Monoclinic ZnTiP2O8 from first principles

ZnTiP2O8 was built from CaTiP2O8 (C2/m; itself a constructed crystal) by replacing Ca by Zn.

How was it computed?
We optimised the atoms and lattice with plane-wave r2SCAN in VASP, keeping the symmetry. We then ran the hybrid HSE06 (VASP) on the result.

Computing times, on virtual CPUs of a shared AMD EPYC server
Method | k-points | One run
r2SCAN (VASP) | 6×6×4 | 4 min on 6 CPUs
Hartree-Fock (VASP) | 3×3×2 | 7 min on 8 CPUs
HSE06 (VASP) | 3×3×2 | 4.8 min on 8 CPUs
One run is the wall time to compute the 12-atom cell from scratch, at fixed geometry with those k-points, plus any analysis of its bands, orbitals and charges, which differs between methods.

A machine-learned potential finds that this structure, once disturbed, distorts and gains at least 22 meV per atom. The formation energy's elemental references include orthorhombic P.

Where are the atoms?
The crystal is monoclinic (C2/m). Its primitive cell in extended XYZ format, in Å:
12
Lattice="-0.0932 -2.6241 3.9528 -0.0932 2.6241 3.9528 -6.5375 0 0.3197" pbc="T T T"
O -3.674 0 2.004
O -3.05 0 6.221
O -6.184 0 2.184
O -0.539 0 6.042
O -1.934 -1.259 4.379
O -4.79 1.259 3.846
O -4.79 -1.259 3.846
O -1.934 1.259 4.379
P -4.89 0 2.938
P -1.834 0 5.287
Zn 0 0 0
Ti -3.269 0 0.16

What does the calculation predict?
Method | Band gap (eV) | Formation energy (eV/atom) | Volume per atom (Å³) | Harmonic-mean hole mass (m_e)
r2SCAN | 2.57 | −2.575 | 11.29 | 2.10
HSE06 | 3.90 | n/a | n/a | n/a

In r2SCAN the gap is direct; the valence edge is mainly O p; the conduction edge is mainly Ti d. Hartree-Fock typically makes a semiconductor's gap 5.9 eV too wide. Hartree-Fock in the program VASP disagrees on the band gap, giving 13.44 eV. The machine-learned potential MACE-MPA-0 disagrees on the volume per atom, giving 12.58 Å³.

What is known of its stability?
At 0 K, the machine-learned potential MACE-MPA-0 finds it unstable, with imaginary vibration at the zone centre (down to 100i cm⁻¹).